Relaxed point defects in CaCr2O4 (Pnma)

Each is one defect in a periodic cell, named by the atoms that it adds and removes. Nearby atoms may have rearranged, and its site needn't be the most stable one. Unless it was free, the lattice is the bulk crystal's, which may come from another functional.

One O vacancy (Ca16Cr32O63), relaxed in r2SCAN+U:
111
Lattice="-9.0866 -5.9279 0 -18.1811 0.012 0 -9.0826 -11.8618 -10.6403" pbc="T T T"
O -26.195 -15.558 -10.375
O -17.109 -15.564 -10.379
O -26.201 -12.598 -10.381
O -17.107 -12.6 -10.373
O -32.558 -15.563 -9.863
O -23.464 -15.567 -9.856
O -23.469 -12.599 -9.863
O -14.376 -12.607 -9.857
Cr -28.019 -15.561 -9.57
Cr -18.929 -15.563 -9.572
Cr -28.022 -12.596 -9.572
Cr -18.931 -12.596 -9.571
Cr -31.262 -14.082 -9.435
Cr -22.173 -14.081 -9.437
Cr -22.177 -11.117 -9.436
Cr -13.083 -11.124 -9.433
O -29.965 -15.56 -8.924
O -20.874 -15.562 -8.926
Ca -25.077 -14.076 -8.944
Ca -15.985 -14.083 -8.948
O -20.877 -12.596 -8.923
O -11.786 -12.607 -8.926
Ca -25.085 -11.111 -8.943
Ca -15.988 -11.116 -8.94
O -27.51 -14.072 -8.359
O -18.421 -14.076 -8.356
O -27.518 -11.108 -8.369
O -18.422 -11.109 -8.356
O -32.054 -14.073 -7.6
O -22.963 -14.069 -7.6
O -22.977 -11.107 -7.599
O -13.871 -11.113 -7.602
O -25.419 -12.596 -7.034
O -16.332 -12.596 -7.034
Ca -20.539 -11.112 -7.01
Ca -11.435 -11.123 -7.018
O -25.426 -9.617 -7.036
O -16.333 -9.635 -7.033
Ca -20.532 -8.148 -7.009
Ca -11.446 -8.15 -7.016
Cr -26.723 -11.103 -6.511
Cr -17.635 -11.116 -6.52
Cr -8.536 -8.15 -6.525
Cr -17.629 -8.15 -6.522
Cr -23.49 -12.597 -6.391
Cr -14.382 -12.602 -6.391
Cr -23.493 -9.626 -6.39
Cr -14.385 -9.635 -6.393
O -27.997 -12.579 -6.113
O -18.929 -12.604 -6.097
O -9.817 -9.654 -6.095
O -18.932 -9.631 -6.097
O -21.676 -9.641 -5.579
O -12.56 -9.633 -5.587
O -21.655 -6.667 -5.584
O -12.583 -6.662 -5.58
O -14.684 -11.116 -5.054
O -23.787 -8.139 -5.051
O -23.849 -11.111 -5.035
O -14.691 -8.154 -5.049
O -26.505 -8.134 -4.55
O -17.413 -8.142 -4.552
O -8.34 -5.181 -4.546
Cr -21.96 -8.152 -4.237
Cr -12.869 -8.15 -4.242
Cr -21.954 -5.177 -4.247
Cr -12.89 -5.186 -4.238
Cr -27.815 -9.611 -4.145
Cr -18.728 -9.614 -4.117
Cr -9.632 -6.665 -4.119
Cr -18.698 -6.622 -4.15
Ca -24.881 -9.593 -3.591
Ca -15.821 -9.641 -3.63
O -20.048 -8.187 -3.582
O -10.936 -8.134 -3.59
Ca -15.797 -6.703 -3.593
Ca -24.907 -6.649 -3.628
O -20.007 -5.162 -3.616
O -10.938 -5.188 -3.612
O -22.468 -6.664 -3.034
O -13.392 -6.675 -3.029
O -13.402 -3.71 -3.028
O -4.289 -3.713 -3.034
O -8.832 -6.676 -2.29
O -17.883 -6.646 -2.306
O -17.883 -3.724 -2.319
O -8.834 -3.705 -2.288
Ca -20.347 -6.666 -1.724
Ca -11.27 -6.668 -1.694
O -24.558 -5.176 -1.715
O -15.461 -5.183 -1.711
Ca -20.356 -3.699 -1.706
Ca -11.273 -3.703 -1.695
O -15.465 -2.212 -1.712
O -6.375 -2.224 -1.71
Cr -23.256 -6.654 -1.2
Cr -14.166 -6.664 -1.19
Cr -14.169 -3.695 -1.189
Cr -5.079 -3.705 -1.2
Cr -17.404 -5.181 -1.074
Cr -8.324 -5.186 -1.078
Cr -17.412 -2.218 -1.082
Cr -8.322 -2.214 -1.08
O -21.964 -5.174 -0.773
O -12.878 -5.18 -0.77
O -12.878 -2.211 -0.773
O -3.787 -2.22 -0.771
O -19.231 -5.179 -0.276
O -10.145 -5.185 -0.271
O -19.234 -2.22 -0.279
O -10.144 -2.211 -0.276
